Relaxed structures: W on InGaAs2(110)

The contact is strained to fit the semiconductor's face, in one or more orientations, and the learned potential PET-MAD chose the terminations. DFT then relaxed each cell, with the semiconductor's middle held.

A periodic cell with two interfaces (As55Ga24In28W81), relaxed in r2SCAN:
188
Lattice="4.1541 5.9201 0 -12.4624 5.9201 0 5.8292 -3.0106 40.947" pbc="T T T"
Ga 0 0 1.038
As -2.077 1.363 1.038
Ga -8.308 5.92 1.038
Ga -4.154 5.92 1.038
Ga 0 5.92 1.038
As -10.385 7.283 1.038
As -6.231 7.283 1.038
As -2.077 7.283 1.038
In -6.231 2.96 3.116
In -2.077 2.96 3.116
In 2.077 2.96 3.116
As -8.308 4.557 3.116
As -4.154 4.557 3.116
As 0 4.557 3.116
In -6.231 8.88 3.116
As -8.308 10.477 3.116
Ga 0 0 5.193
As -2.077 1.363 5.193
Ga -8.308 5.92 5.193
Ga -4.154 5.92 5.193
Ga 0 5.92 5.193
As -10.385 7.283 5.193
As -6.231 7.283 5.193
As -2.077 7.283 5.193
As -8.316 4.509 7.156
As 4.162 4.471 7.202
In 2.034 2.947 7.295
In -2.093 3.008 7.293
As -4.208 4.546 7.28
As 0.008 4.599 7.288
In -6.182 8.762 7.381
In -2.1 8.803 7.361
Ga -0.048 0.314 8.85
Ga -8.123 5.855 9.193
Ga -4.344 5.954 9.33
Ga 0.014 6.07 9.294
As 2.117 1.28 9.355
As -2.057 1.567 9.517
As -2.174 7.255 9.558
As -6.268 7.461 9.64
In -7.839 4.03 11.14
As -4.707 4.249 11.444
In 1.122 2.377 11.548
As 0.303 5.031 11.588
In -1.007 7.65 12.146
In -1.945 2.653 12.182
As -7.642 6.522 12.531
As -10.437 4.918 12.574
As 3.181 4.067 12.68
As -3.855 6.973 12.665
W -6.256 4.075 13.724
W 1.612 6.049 13.727
W 0.047 0.944 13.817
W -3.612 4.66 13.768
W -1.039 5.268 13.772
W -4.627 9.149 13.82
W 2.682 1.64 13.879
W -7.21 8.535 13.879
W -3.957 2.157 14.925
W -2.37 7.363 14.927
W -1.344 2.884 14.991
W 1.242 3.644 15.002
W -5 6.637 15.019
W 2.276 -0.758 15.139
W 3.829 4.445 15.137
W -7.567 5.895 15.076
W -5.341 4.125 16.293
W -2.758 4.87 16.325
W -0.167 5.617 16.299
W 2.421 6.366 16.347
W -3.792 9.322 16.328
W 0.862 1.185 16.363
W 3.471 1.924 16.369
W -6.395 8.588 16.369
W -3.099 2.402 17.583
W -0.497 3.148 17.6
W 2.084 3.89 17.615
W -6.705 6.101 17.616
W -4.109 6.843 17.573
W -1.524 7.586 17.567
W 4.703 4.637 17.67
W -9.304 5.381 17.661
W -0.863 0.689 18.936
W 1.747 1.428 18.942
W 4.347 2.161 18.941
W -7.053 3.622 18.908
W -4.469 4.362 18.906
W -1.884 5.109 18.905
W 0.702 5.855 18.924
W -5.501 8.81 18.925
W -2.208 2.654 20.211
W 0.379 3.399 20.214
W 2.968 4.137 20.217
W 5.572 4.891 20.212
W -8.43 5.61 20.196
W -5.823 6.337 20.183
W -3.225 7.074 20.187
W -0.643 7.819 20.201
W 0.034 0.932 21.546
W 2.625 1.662 21.54
W 5.221 2.389 21.471
W -6.183 3.871 21.506
W -3.582 4.62 21.534
W -1.001 5.349 21.548
W 1.594 6.099 21.541
W -4.628 9.043 21.456
W 2.309 -0.823 22.747
W -3.929 2.145 22.787
W -1.345 2.888 22.82
W 1.243 3.62 22.811
W 3.86 4.368 22.785
W -7.558 5.849 22.753
W -4.947 6.579 22.765
W -2.368 7.314 22.797
W 6.103 2.603 23.973
W -3.751 9.274 24.029
W 3.529 1.904 24.116
W -5.338 4.128 24.118
W 2.476 6.317 24.125
W 0.898 1.147 24.167
W -2.724 4.848 24.205
W -0.13 5.568 24.151
W 3.201 -0.632 25.227
W 4.73 4.506 25.249
W -3.082 2.344 25.32
W 2.164 3.871 25.307
W -6.677 6.059 25.332
W -1.497 7.632 25.345
W -0.493 3.072 25.39
W -4.135 6.911 25.364
As 6.631 2.863 26.494
W -7.412 3.692 26.56
In -4.521 4.501 26.847
As 1.613 0.328 26.873
In -0.004 5.825 27.029
As 1.282 2.678 27.317
As -1.881 1.861 27.507
In 3.235 5.31 27.534
As -2.729 7.156 27.56
In 4.592 0.452 27.883
As 3.71 -1.833 29.272
Ga 5.569 2.612 29.382
As -4.565 4.124 29.447
As -0.433 4.661 29.5
Ga -2.355 3.048 29.62
Ga -2.513 8.715 29.576
Ga 1.482 3.141 29.781
As 3.691 4.178 29.784
In 3.77 -0.149 31.433
In -4.588 5.806 31.516
As 1.672 1.499 31.599
As 5.821 1.496 31.604
As -2.403 1.642 31.658
In 3.745 5.889 31.728
In -0.377 6.052 31.68
As -2.554 7.45 31.681
As 3.714 -1.624 33.632
Ga 1.681 2.886 33.676
Ga 5.831 2.874 33.674
Ga -2.461 2.962 33.721
As 3.757 4.232 33.724
As -4.574 4.272 33.654
As -0.367 4.307 33.654
Ga -2.525 8.855 33.706
In 3.752 -0.051 35.754
As -2.479 1.547 35.754
As 1.675 1.547 35.754
As 5.829 1.547 35.754
In -4.556 5.869 35.754
In -0.402 5.869 35.754
In 3.752 5.869 35.754
As -2.479 7.467 35.754
As 3.752 -1.648 37.831
Ga -2.479 2.909 37.831
Ga 1.675 2.909 37.831
Ga 5.829 2.909 37.831
As -4.556 4.272 37.831
As -0.402 4.272 37.831
As 3.752 4.272 37.831
Ga -2.479 8.83 37.831
In 3.752 -0.051 39.908
As -2.479 1.547 39.908
As 1.675 1.547 39.908
As 5.829 1.547 39.908
In -4.556 5.869 39.908
In -0.402 5.869 39.908
In 3.752 5.869 39.908
As -2.479 7.467 39.908

A periodic cell with two interfaces (As54Ga28In24W91), relaxed in r2SCAN:
197
Lattice="4.1541 5.9201 0 -12.4624 5.9201 0 0.5841 3.3365 42.55" pbc="T T T"
As -2.077 1.363 1.038
Ga -8.308 5.92 1.038
Ga -4.154 5.92 1.038
Ga 0 5.92 1.038
As -10.385 7.283 1.038
As -6.231 7.283 1.038
As -2.077 7.283 1.038
Ga -8.308 11.84 1.038
In -2.077 2.96 3.116
As -8.308 4.557 3.116
As -4.154 4.557 3.116
As 0 4.557 3.116
In -10.385 8.88 3.116
In -6.231 8.88 3.116
In -2.077 8.88 3.116
As -8.308 10.478 3.116
Ga -8.308 5.92 5.193
Ga -4.154 5.92 5.193
Ga 0 5.92 5.193
As -10.385 7.283 5.193
As -6.231 7.283 5.193
As -2.077 7.283 5.193
As 2.077 7.283 5.193
Ga -8.308 11.84 5.193
In -6.236 8.923 7.248
As -4.098 10.442 7.24
In -2.098 2.952 7.296
As -4.154 4.58 7.271
As -0.011 4.551 7.277
In -2.025 8.833 7.303
In -10.416 8.863 7.277
As -8.35 10.473 7.252
As -10.394 7.122 9.242
Ga -8.247 5.923 9.263
Ga -4.184 5.987 9.312
As -6.233 7.361 9.342
Ga -8.42 11.845 9.309
Ga 0.071 5.848 9.392
As -2.024 7.215 9.39
As 2.024 7.338 9.431
As 0.138 4.261 11.329
In -2.046 8.967 11.311
In -6.232 9.084 11.318
As -8.462 10.433 11.328
As -4.253 4.777 11.416
In -10.295 8.527 11.39
As -4.1 10.58 11.366
In -2.207 3.049 11.56
Ga 0.685 4.626 13.709
Ga -4.828 5.713 13.739
Ga -8.593 11.017 13.694
Ga -7.981 5.252 13.757
As -10.318 7.367 13.835
As 1.409 7.367 13.792
As -1.907 8.442 13.911
As -6.423 8.695 13.897
As -2.083 4.494 13.969
W 2.139 5.765 15.725
W -5.909 7.04 15.737
W -1.379 2.576 15.789
W -8.822 6.617 15.799
W -3.098 7.438 15.839
W -0.157 7.977 15.775
W -10.992 8.938 15.766
W -8.068 9.368 15.755
W -5.212 9.844 15.826
W -2.374 10.208 15.754
W -7.485 12.117 15.798
W -3.653 4.784 15.894
W -0.738 5.302 15.906
W -9.873 7.783 17.946
W -7.013 8.216 17.927
W -9.224 10.512 17.942
W -2.515 3.654 17.979
W 0.377 4.148 17.977
W -7.637 5.488 17.968
W -4.814 5.921 17.996
W -1.909 6.402 17.987
W 1.021 6.868 17.963
W 3.877 7.325 17.951
W -4.149 8.661 17.954
W -1.278 9.111 17.963
W -6.357 10.961 17.953
W -1.393 2.534 20.15
W 2.12 5.724 20.14
W -8.752 6.633 20.142
W -0.129 7.996 20.149
W -10.983 8.913 20.149
W -8.116 9.368 20.133
W -5.256 9.815 20.14
W -7.467 12.104 20.135
W -3.661 4.798 20.163
W -0.767 5.266 20.157
W -5.891 7.086 20.153
W -3.025 7.535 20.156
W -2.385 10.26 20.152
W -2.531 3.669 22.342
W 0.357 4.126 22.334
W -4.773 5.941 22.344
W -1.891 6.397 22.334
W 0.994 6.863 22.334
W 3.874 7.317 22.338
W -9.863 7.778 22.337
W -7 8.226 22.345
W -4.133 8.676 22.346
W -1.26 9.126 22.344
W -9.228 10.508 22.326
W -6.358 10.961 22.336
W -3.491 11.406 22.338
W -3.66 4.802 24.531
W -0.773 5.258 24.511
W 2.111 5.728 24.517
W -8.751 6.639 24.539
W -5.89 7.076 24.536
W -3.02 7.537 24.532
W -0.143 7.988 24.528
W 2.749 8.453 24.531
W -10.979 8.915 24.523
W -8.105 9.369 24.527
W -5.24 9.824 24.536
W -2.374 10.27 24.536
W -7.465 12.1 24.526
W -2.539 3.666 26.709
W 0.38 4.114 26.699
W -1.914 6.368 26.688
W 0.961 6.859 26.708
W 3.882 7.319 26.706
W -9.863 7.773 26.713
W -6.975 8.237 26.708
W -4.158 8.667 26.704
W -1.251 9.122 26.731
W -9.219 10.54 26.698
W -6.343 10.979 26.75
W -3.484 11.405 26.731
W -4.776 5.922 26.76
W -0.749 5.239 28.822
W -2.974 7.525 28.819
W -0.157 7.974 28.848
W 2.719 8.417 28.806
W -8.16 9.391 28.82
W 2.14 5.751 28.867
W -8.678 6.722 28.865
W -5.873 7.064 28.942
W -10.977 8.939 28.87
W -5.27 9.811 28.944
W -2.45 10.173 28.87
W -3.683 4.746 29.002
W -7.436 12.195 28.977
As -2.115 6.127 30.719
As 0.807 4.787 30.838
As -5.481 5.324 30.822
As -8.699 10.862 30.831
As -5.6 11.495 30.799
Ga -7.258 8.18 30.881
Ga -3.846 8.803 30.915
Ga 4.172 8.219 30.997
Ga 1.361 8.753 30.953
In 2.611 5.997 33.155
In -1.516 6.56 33.246
As 0.734 7.897 33.197
In -5.538 6.257 33.308
As -7.621 7.843 33.278
As -3.645 8.082 33.271
In -5.626 12.306 33.286
As -7.847 13.635 33.349
As -1.481 4.776 35.208
Ga 0.514 3.31 35.281
Ga 0.669 9.243 35.279
Ga -7.696 9.253 35.297
As -9.834 10.499 35.318
As -5.658 10.645 35.295
As -1.435 10.555 35.32
Ga -3.591 9.33 35.352
In -5.647 6.297 37.357
In -1.493 6.297 37.357
In 2.661 6.297 37.357
As -7.724 7.894 37.357
As -3.57 7.894 37.357
As 0.584 7.894 37.357
In -5.647 12.217 37.357
As -7.724 13.814 37.357
Ga 0.584 3.337 39.434
As -1.493 4.699 39.434
Ga -7.724 9.257 39.434
Ga -3.57 9.257 39.434
Ga 0.584 9.257 39.434
As -9.801 10.619 39.434
As -5.647 10.619 39.434
As -1.493 10.619 39.434
In -5.647 6.297 41.512
In -1.493 6.297 41.512
In 2.661 6.297 41.512
As -7.724 7.894 41.512
As -3.57 7.894 41.512
As 0.584 7.894 41.512
In -5.647 12.217 41.512
As -7.724 13.814 41.512

A periodic cell with two interfaces (As49Ga23In21W84), relaxed in r2SCAN:
177
Lattice="8.3083 5.9201 0 -8.3083 5.9201 0 0.958 -1.2222 36.9148" pbc="T T T"
Ga 0 0 1.038
Ga -4.154 5.92 1.038
Ga 0 5.92 1.038
Ga 4.154 5.92 1.038
As -6.231 7.283 1.038
As -2.077 7.283 1.038
As 2.077 7.283 1.038
As 6.231 7.283 1.038
In -2.077 2.96 3.116
In 2.077 2.96 3.116
As -4.154 4.557 3.116
As 0 4.557 3.116
As 4.154 4.557 3.116
In -2.077 8.88 3.116
In 2.077 8.88 3.116
As 0 10.477 3.116
Ga 0 0 5.193
As 2.077 1.363 5.193
Ga -4.154 5.92 5.193
Ga 0 5.92 5.193
Ga 4.154 5.92 5.193
As -2.077 7.283 5.193
As 2.077 7.283 5.193
As 6.231 7.283 5.193
In -2.089 3.056 7.227
As 0.064 4.572 7.16
As 4.213 4.622 7.229
In 1.998 8.88 7.196
In 2.188 2.993 7.294
As -4.239 4.526 7.263
In -2.083 8.86 7.287
As -0.008 10.518 7.264
In -0.041 5.877 9.462
Ga -4.617 4.852 9.687
Ga 0.285 11.087 9.671
Ga -1.657 8.191 9.792
As 1.678 8.245 9.85
As 0.778 1.957 9.864
As -1.874 3.781 9.935
As 5.772 5.114 9.922
As -4.339 7.501 9.915
As 4.646 7.59 9.853
As 2.59 4.753 10.015
W 2.428 2.567 11.832
W 3.003 7.203 11.837
W -0.502 2.96 11.92
W -3.487 3.437 11.927
W 4.226 4.679 11.948
W -1.712 5.566 11.908
W 0.061 7.658 11.875
W 1.846 9.823 11.871
W -1.143 10.194 11.922
W 0.649 0.425 11.973
W -4.697 5.93 12.004
W 5.984 6.804 12.002
W -2.953 8.073 12.044
W 1.203 5.113 12.055
W -5.006 3.607 14.148
W 1.531 7.435 14.144
W 0.358 9.972 14.14
W -0.825 0.677 14.184
W 3.895 2.381 14.194
W 0.946 2.79 14.178
W -2.032 3.22 14.167
W 5.7 4.489 14.184
W 2.72 4.905 14.187
W -0.275 5.321 14.18
W -3.212 5.744 14.168
W -6.172 6.185 14.18
W 4.497 7.009 14.153
W -1.423 7.87 14.183
W 0.652 0.464 16.428
W 2.427 2.586 16.431
W -0.545 3.001 16.426
W -3.516 3.425 16.415
W 7.176 4.271 16.42
W 4.206 4.702 16.428
W 1.238 5.121 16.427
W -1.73 5.54 16.429
W -4.689 5.96 16.424
W 5.985 6.814 16.422
W 3.017 7.226 16.411
W 0.058 7.651 16.415
W -2.913 8.077 16.429
W 1.831 9.768 16.407
W -0.841 0.676 18.664
W 3.914 2.373 18.679
W 0.947 2.792 18.669
W -2.024 3.216 18.671
W -4.99 3.636 18.67
W 5.688 4.487 18.67
W 2.726 4.909 18.68
W -0.245 5.327 18.674
W -3.215 5.747 18.688
W -6.174 6.169 18.672
W 4.496 7.035 18.671
W 1.533 7.444 18.664
W -1.431 7.868 18.672
W 0.347 9.985 18.657
W 0.667 0.466 20.888
W 2.435 2.566 20.926
W -0.546 2.998 20.919
W 7.163 4.273 20.91
W 4.202 4.714 20.95
W 1.249 5.106 20.92
W -1.728 5.532 20.931
W 5.972 6.813 20.899
W 3.005 7.247 20.934
W 0.041 7.66 20.896
W -2.914 8.085 20.941
W 1.837 9.772 20.894
W -3.494 3.432 20.966
W -4.676 5.957 20.958
W -0.843 0.709 23.055
W 0.933 2.812 23.137
W -0.244 5.304 23.097
W 1.541 7.438 23.122
W -1.418 7.816 23.126
W 0.355 9.945 23.09
W 3.92 2.424 23.158
W -2.032 3.181 23.162
W -5.008 3.642 23.165
W 5.734 4.492 23.204
W 2.728 4.848 23.194
W -6.19 6.184 23.178
W 4.477 7.055 23.18
W -3.203 5.779 23.278
As 0.62 1.096 25.1
As 5.989 6.533 25.125
As -1.054 9.469 25.101
As -1.382 6.051 25.214
As 2.757 6.587 25.199
As -4.671 6.806 25.184
Ga 0.985 4.292 25.311
Ga 1.781 9.75 25.288
Ga -3.721 4.021 25.367
Ga 4.316 3.968 25.367
In -1.166 7.744 27.395
In -1.083 1.676 27.45
As -3.154 3.307 27.638
As 0.906 3.434 27.619
As 1.087 9.173 27.627
In 2.938 1.75 27.684
As 4.978 3.346 27.68
In 3.132 7.572 27.711
As -1.139 6.145 29.566
As 7.214 6.055 29.589
Ga 0.965 10.581 29.649
Ga -3.168 4.729 29.666
Ga 0.895 4.744 29.69
Ga 5.127 4.714 29.695
As -5.292 6.011 29.662
As 3.035 5.986 29.722
In -1.119 1.738 31.722
In 3.035 1.738 31.722
As -3.196 3.335 31.722
As 0.958 3.335 31.722
As 5.112 3.335 31.722
In -1.119 7.658 31.722
In 3.035 7.658 31.722
As 0.958 9.255 31.722
Ga -3.196 4.698 33.799
Ga 0.958 4.698 33.799
Ga 5.112 4.698 33.799
As -5.273 6.061 33.799
As -1.119 6.061 33.799
As 3.035 6.061 33.799
As 7.189 6.061 33.799
Ga 0.958 10.618 33.799
In -1.119 1.738 35.876
In 3.035 1.738 35.876
As -3.196 3.335 35.876
As 0.958 3.335 35.876
As 5.112 3.335 35.876
In -1.119 7.658 35.876
In 3.035 7.658 35.876
As 0.958 9.255 35.876
